Relaxed structures: Pna21 MgGeN2(010) on P63mc AlN(11-20)

1 cell of MgGeN2(010) on 1 of AlN(11-20), with [001] along [0001]; the film is strained by −2.2% and −3.7% in the plane and +2.7% along its normal. The learned potential PET-MAD placed the film on the substrate, for up to three pairs of terminations. DFT then relaxed up to 6 Å on each side of the interface, with the rest of the substrate held and the rest of the film rigid, and the same atoms of each slab alone.

The interface (24 Al, 12 Ge, 12 Mg and 48 N atoms), relaxed in r2SCAN+rVV10:
96
Lattice="4.9718 0 0 0 5.3721 0 0 0 50.4" pbc="T T F"
N 3.107 0.896 6.519
N 0.623 4.478 6.52
Al 4.869 0.734 6.69
Al 2.385 4.64 6.687
N 0.591 1.79 8.04
Al 2.488 1.804 8.002
Al 0.001 3.568 8.001
N 3.077 3.582 8.038
N 3.063 0.905 9.595
Al 4.963 0.891 9.614
N 0.577 4.468 9.594
Al 2.478 4.482 9.613
N 0.582 1.79 11.147
Al 2.478 1.794 11.149
N 3.068 3.582 11.147
Al 4.963 3.579 11.149
N 3.066 0.895 12.696
Al 4.963 0.895 12.696
N 0.58 4.477 12.696
Al 2.478 4.477 12.696
N 0.58 1.791 14.246
Al 2.478 1.791 14.246
N 3.066 3.581 14.246
Al 4.963 3.581 14.246
N 3.066 0.895 15.797
Al 4.963 0.895 15.797
N 0.58 4.477 15.797
Al 2.478 4.477 15.797
N 0.58 1.791 17.348
Al 2.478 1.791 17.348
N 3.066 3.581 17.348
Al 4.963 3.581 17.348
N 3.066 0.897 18.904
Al 4.964 0.896 18.902
N 0.581 4.479 18.893
Al 2.476 4.478 18.892
N 3.065 3.579 20.425
Al 4.958 3.583 20.441
N 0.581 1.791 20.463
Al 2.482 1.791 20.459
N 3.066 0.884 22.021
Al 4.959 0.881 21.999
N 0.583 4.477 21.981
Al 2.476 4.463 21.987
Al 2.494 1.824 23.55
N 3.083 3.545 23.456
Al 4.933 3.61 23.537
N 0.587 1.792 23.583
Ge 0.006 0.896 25.142
N 0.454 4.518 25.072
N 3.109 1.071 25.202
Mg 2.518 4.44 25.173
N 0.623 1.655 26.695
Ge 2.457 1.747 26.825
Mg 0.034 3.605 26.833
N 2.949 3.517 26.979
N 2.948 0.832 28.364
Mg 0.043 0.919 28.527
Ge 2.461 4.417 28.519
N 0.627 4.333 28.66
N 3.114 3.725 30.089
Mg 2.528 1.759 30.202
Ge 4.95 3.631 30.223
N 0.464 1.848 30.346
N 0.464 4.534 31.776
Ge 4.951 0.946 31.899
Mg 2.528 4.445 31.921
N 3.114 1.034 32.034
N 0.629 1.633 33.475
Ge 2.466 1.722 33.608
Mg 0.04 3.593 33.586
N 2.952 3.505 33.732
N 2.951 0.819 35.16
Mg 0.04 0.907 35.305
Ge 2.466 4.408 35.283
N 0.628 4.319 35.416
N 3.112 3.72 36.859
Mg 2.528 1.759 36.97
Ge 4.95 3.631 36.992
N 0.464 1.848 37.114
N 0.464 4.534 38.544
Ge 4.951 0.946 38.668
Mg 2.528 4.445 38.689
N 3.114 1.034 38.802
N 0.626 1.629 40.243
Mg 0.046 3.589 40.317
Ge 2.461 1.724 40.374
N 2.952 3.511 40.496
N 2.934 0.834 41.935
Ge 2.486 4.42 42.047
Mg 0.032 0.88 42.098
N 0.649 4.341 42.151
Ge 4.865 3.368 43.465
N 3.119 3.711 43.622
Mg 2.469 1.76 43.766
N 0.445 1.78 43.916

The strained slab of Pna21 MgGeN2(010) alone (12 Ge, 12 Mg and 24 N atoms), relaxed in r2SCAN+rVV10:
48
Lattice="4.9718 0 0 0 5.3721 0 0 0 32" pbc="T T F"
N 0.444 4.46 6.514
Mg 2.473 4.445 6.66
N 3.116 1.022 6.822
Ge 4.865 0.683 6.957
N 0.642 1.655 8.288
Mg 0.031 3.572 8.335
Ge 2.481 1.737 8.387
N 2.935 3.526 8.498
N 2.948 0.834 9.951
Mg 0.043 0.906 10.119
Ge 2.46 4.417 10.06
N 0.623 4.316 10.198
N 3.112 3.726 11.637
Mg 2.526 1.762 11.757
Ge 4.948 3.635 11.779
N 0.462 1.851 11.901
N 0.462 4.537 13.331
Ge 4.949 0.949 13.455
Mg 2.526 4.448 13.476
N 3.112 1.037 13.589
N 0.627 1.636 15.03
Mg 0.038 3.596 15.142
Ge 2.464 1.725 15.164
N 2.95 3.508 15.288
N 2.949 0.822 16.715
Ge 2.464 4.411 16.839
Mg 0.038 0.91 16.86
N 0.626 4.322 16.971
N 3.11 3.723 18.414
Mg 2.526 1.762 18.526
Ge 4.948 3.635 18.547
N 0.462 1.851 18.67
N 0.462 4.537 20.1
Ge 4.949 0.949 20.223
Mg 2.526 4.448 20.245
N 3.112 1.037 20.357
N 0.625 1.632 21.799
Ge 2.459 1.727 21.929
Mg 0.044 3.592 21.872
N 2.95 3.514 22.051
N 2.933 0.838 23.491
Ge 2.484 4.423 23.603
Mg 0.03 0.883 23.653
N 0.647 4.344 23.707
Ge 4.863 3.371 25.021
N 3.117 3.714 25.177
Mg 2.467 1.763 25.321
N 0.443 1.783 25.471

The interface (24 Al, 12 Ge, 12 Mg and 48 N atoms), relaxed in r2SCAN+rVV10:
96
Lattice="4.9718 0 0 0 5.3721 0 0 0 50.4" pbc="T T F"
N 3.107 0.896 6.518
N 0.623 4.478 6.519
Al 4.869 0.734 6.69
Al 2.385 4.64 6.686
N 0.591 1.79 8.039
Al 2.488 1.804 8.002
Al 0.001 3.568 8.001
N 3.077 3.582 8.037
N 3.063 0.905 9.594
Al 4.963 0.891 9.614
N 0.577 4.468 9.594
Al 2.478 4.482 9.613
N 0.582 1.79 11.147
Al 2.478 1.794 11.149
N 3.068 3.582 11.146
Al 4.963 3.579 11.149
N 3.066 0.895 12.695
Al 4.963 0.895 12.695
N 0.58 4.477 12.695
Al 2.478 4.477 12.695
N 0.58 1.791 14.246
Al 2.478 1.791 14.246
N 3.066 3.581 14.246
Al 4.963 3.581 14.246
N 3.066 0.895 15.797
Al 4.963 0.895 15.797
N 0.58 4.477 15.797
Al 2.478 4.477 15.797
N 0.58 1.791 17.348
Al 2.478 1.791 17.348
N 3.066 3.581 17.348
Al 4.963 3.581 17.348
N 3.066 0.896 18.903
Al 4.963 0.895 18.893
N 0.58 4.478 18.892
Al 2.476 4.478 18.901
N 0.579 1.797 20.425
Al 4.967 3.585 20.444
Al 2.472 1.794 20.454
N 3.067 3.586 20.463
N 3.071 0.907 22.021
Al 4.971 0.914 21.99
N 0.579 4.497 21.978
Al 2.466 4.499 21.996
N 0.598 1.843 23.457
Al 0.018 3.583 23.533
Al 2.439 1.797 23.554
N 3.078 3.607 23.586
N 0.604 4.375 25.077
Ge 2.411 4.437 25.147
Mg 0.036 0.924 25.163
N 2.927 0.892 25.197
N 2.956 3.559 26.691
Ge 2.46 1.778 26.812
Mg 0.041 3.63 26.852
N 0.635 1.676 26.977
N 3.121 1.064 28.368
Ge 4.959 0.968 28.533
Mg 2.527 4.475 28.509
N 0.463 4.554 28.663
N 0.458 1.864 30.088
Mg 2.529 1.782 30.229
Ge 4.952 3.655 30.208
N 3.115 3.743 30.342
N 0.63 4.342 31.783
Mg 0.042 0.93 31.895
Ge 2.467 4.431 31.917
N 2.953 0.842 32.041
N 2.952 3.528 33.468
Ge 2.467 1.745 33.592
Mg 0.041 3.616 33.613
N 0.629 1.656 33.724
N 3.113 1.057 35.167
Ge 4.951 0.968 35.3
Mg 2.529 4.468 35.279
N 0.465 4.557 35.423
N 0.465 1.871 36.853
Mg 2.529 1.782 36.998
Ge 4.952 3.655 36.976
N 3.115 3.743 37.11
N 0.63 4.342 38.551
Mg 0.042 0.93 38.663
Ge 2.467 4.431 38.685
N 2.953 0.842 38.809
N 2.942 3.531 40.239
Mg 0.04 3.601 40.348
Ge 2.468 1.741 40.36
N 0.631 1.641 40.493
N 3.115 1.047 41.936
Ge 4.945 0.944 42.062
Mg 2.513 4.468 42.079
N 0.479 4.54 42.171
Ge 4.753 3.487 43.486
N 0.471 1.822 43.617
Mg 2.485 1.814 43.771
N 3.089 3.747 43.917

The strained slab of Pna21 MgGeN2(010) alone (12 Ge, 12 Mg and 24 N atoms), relaxed in r2SCAN+rVV10:
48
Lattice="4.9718 0 0 0 5.3721 0 0 0 32" pbc="T T F"
N 0.598 4.333 6.514
Mg 4.968 0.896 6.662
N 2.955 0.885 6.825
Ge 2.267 4.586 6.937
N 2.96 3.541 8.27
Mg 0.024 3.613 8.349
Ge 2.454 1.763 8.375
N 0.62 1.661 8.501
N 3.108 1.067 9.952
Ge 4.946 0.964 10.077
Mg 2.522 4.478 10.09
N 0.452 4.544 10.201
N 0.457 1.861 11.636
Mg 2.527 1.78 11.784
Ge 4.95 3.652 11.763
N 3.113 3.74 11.897
N 0.628 4.339 13.338
Mg 0.04 0.928 13.45
Ge 2.465 4.428 13.472
N 2.951 0.839 13.596
N 2.95 3.525 15.023
Ge 2.465 1.742 15.147
Mg 0.039 3.614 15.168
N 0.627 1.653 15.279
N 3.111 1.054 16.722
Mg 2.527 4.465 16.834
Ge 4.949 0.966 16.855
N 0.463 4.554 16.978
N 0.463 1.868 18.408
Ge 4.95 3.652 18.531
Mg 2.527 1.78 18.553
N 3.113 3.74 18.665
N 0.628 4.339 20.106
Mg 0.04 0.928 20.218
Ge 2.465 4.428 20.24
N 2.951 0.839 20.364
N 2.94 3.528 21.794
Ge 2.466 1.738 21.915
Mg 0.038 3.598 21.903
N 0.629 1.639 22.048
N 3.113 1.044 23.491
Ge 4.943 0.942 23.616
Mg 2.511 4.465 23.634
N 0.477 4.537 23.726
Ge 4.751 3.484 25.041
N 0.469 1.82 25.172
Mg 2.483 1.811 25.326
N 3.087 3.744 25.472
